Relaxed crystal structures

LaSc3Te6 (Cmc21), relaxed in HSE06:
{"group": "Cmc2_1", "cell": {"a": 12.516, "b": 7.243, "c": 14.986}, "sites": [["La", "4a", 0, 0.6681, 0.366], ["Sc", "4a", 0, 0.6593, 0.1072], ["Sc", "8b", 0.3354, 0.6658, 0.1133], ["Te", "4a", 0, 0.9958, 0], ["Te", "8b", 0.1708, 0.4967, -0.0005], ["Te", "4a", 0, 0.3313, 0.2248], ["Te", "8b", 0.1662, 0.83, 0.2211]]}

LaSc2AlTe6 (Cmc21), relaxed in HSE06:
{"group": "Cmc2_1", "cell": {"a": 12.478, "b": 7.228, "c": 14.887}, "sites": [["La", "4a", 0, 0.6786, 0.366], ["Al", "4a", 0, 0.6514, 0.1167], ["Sc", "8b", 0.3368, 0.6711, 0.1141], ["Te", "4a", 0, 0.9913, 0.0052], ["Te", "8b", 0.1612, 0.5128, 0.0072], ["Te", "4a", 0, 0.3381, 0.2281], ["Te", "8b", 0.1626, 0.8304, 0.2203]]}

LaSc2CrTe6 (Cmc21), relaxed in HSE06:
{"group": "Cmc2_1", "cell": {"a": 12.483, "b": 7.166, "c": 14.882}, "sites": [["La", "4a", 0, 0.6753, 0.366], ["Cr", "4a", 0, 0.6639, 0.1085], ["Sc", "8b", 0.3356, 0.6706, 0.11], ["Te", "4a", 0, 0.9866, 0.0005], ["Te", "8b", 0.1632, 0.5121, 0.0013], ["Te", "4a", 0, 0.3476, 0.2187], ["Te", "8b", 0.1612, 0.8289, 0.2156]]}

LaSc2RhTe6 (Cmc21), relaxed in HSE06:
{"group": "Cmc2_1", "cell": {"a": 12.474, "b": 7.103, "c": 14.785}, "sites": [["La", "4a", 0, 0.6793, 0.366], ["Rh", "4a", 0, 0.6687, 0.1107], ["Sc", "8b", 0.3359, 0.6713, 0.1089], ["Te", "4a", 0, 0.9798, 0.0016], ["Te", "8b", 0.1576, 0.5214, 0.0045], ["Te", "4a", 0, 0.3585, 0.2149], ["Te", "8b", 0.1585, 0.8262, 0.2133]]}

LaRh3Te6 (Cmc21), no spin, relaxed in HSE06:
{"group": "Cmc2_1", "cell": {"a": 12.101, "b": 6.993, "c": 13.405}, "sites": [["La", "4a", 0, 0.67, 0.348], ["Rh", "4a", 0, 0.6616, 0.0891], ["Rh", "8b", 0.3366, 0.6714, 0.0843], ["Te", "4a", 0, 0.9862, -0.0106], ["Te", "8b", 0.1711, 0.5092, -0.0113], ["Te", "4a", 0, 0.3275, 0.1838], ["Te", "8b", 0.1705, 0.8391, 0.1836]]}

LaLu2ScTe6 (Cmc21), relaxed in r2SCAN:
{"group": "Cmc2_1", "cell": {"a": 12.813, "b": 7.717, "c": 13.76}, "sites": [["Sc", "4a", 0, 0.6617, 0.385], ["La", "4a", 0, 0.6731, 0.108], ["Lu", "8b", 0.3334, 0.6661, 0.1404], ["Te", "4a", 0, 0.0333, 0.0032], ["Te", "8b", 0.1793, 0.4659, 0.0009], ["Te", "4a", 0, 0.3428, 0.2624], ["Te", "8b", 0.1639, 0.832, 0.2592]]}

LaLuSc2Te6 (Cmc21), relaxed in HSE06:
{"group": "Cmc2_1", "cell": {"a": 12.585, "b": 7.328, "c": 15.009}, "sites": [["La", "4a", 0, 0.664, 0.366], ["Lu", "4a", 0, 0.6581, 0.1058], ["Sc", "8b", 0.3351, 0.6635, 0.1148], ["Te", "4a", 0, 0.0033, -0.0004], ["Te", "8b", 0.1756, 0.4868, -0.0017], ["Te", "4a", 0, 0.3239, 0.2274], ["Te", "8b", 0.1689, 0.8312, 0.2239]]}

LaSc2IrTe6 (Cmc21), relaxed in HSE06:
{"group": "Cmc2_1", "cell": {"a": 12.522, "b": 7.119, "c": 14.7}, "sites": [["La", "4a", 0, 0.6821, 0.366], ["Ir", "4a", 0, 0.6722, 0.1151], ["Sc", "8b", 0.3356, 0.6735, 0.1107], ["Te", "4a", 0, 0.9801, 0.0046], ["Te", "8b", 0.1556, 0.525, 0.0072], ["Te", "4a", 0, 0.3588, 0.2176], ["Te", "8b", 0.1596, 0.8296, 0.2161]]}

LaAuSc2Te6 (Cmc21), relaxed in r2SCAN:
{"group": "Cmc2_1", "cell": {"a": 12.406, "b": 7.545, "c": 14.752}, "sites": [["La", "4a", 0, 0.6238, 0.366], ["Au", "4a", 0, 0.6416, 0.117], ["Sc", "8b", 0.3482, 0.6631, 0.1181], ["Te", "4a", 0, 0.0323, -0.0107], ["Te", "8b", 0.1667, 0.5106, 0.0157], ["Te", "4a", 0, 0.266, 0.252], ["Te", "8b", 0.1594, 0.8005, 0.2161]]}

LiLaTi2Te6 (Cmc21), relaxed in r2SCAN:
{"group": "Cmc2_1", "cell": {"a": 12.236, "b": 7.099, "c": 14.486}, "sites": [["La", "4a", 0, 0.6663, 0.358], ["Li", "4a", 0, 0.633, 0.0996], ["Ti", "8b", 0.336, 0.6664, 0.1083], ["Te", "4a", 0, -0.0025, 0.0005], ["Te", "8b", 0.1826, 0.4757, -0.0049], ["Te", "4a", 0, 0.2973, 0.222], ["Te", "8b", 0.1778, 0.8348, 0.2154]]}

La2O3 (Cmc21), relaxed in HSE06:
{"group": "Cmc2_1", "cell": {"a": 9.494, "b": 11.863, "c": 6.069}, "sites": [["La", "4a", 0, 0.1032, 0], ["La", "8b", 0.2015, 0.3889, 0.0506], ["La", "4a", 0, 0.3344, 0.5593], ["O", "4a", 0, 0.2791, 0.1958], ["O", "4a", 0, 0.4824, 0.8312], ["O", "8b", 0.1614, 0.0155, 0.2727], ["O", "8b", 0.1616, 0.2389, 0.7658]]}
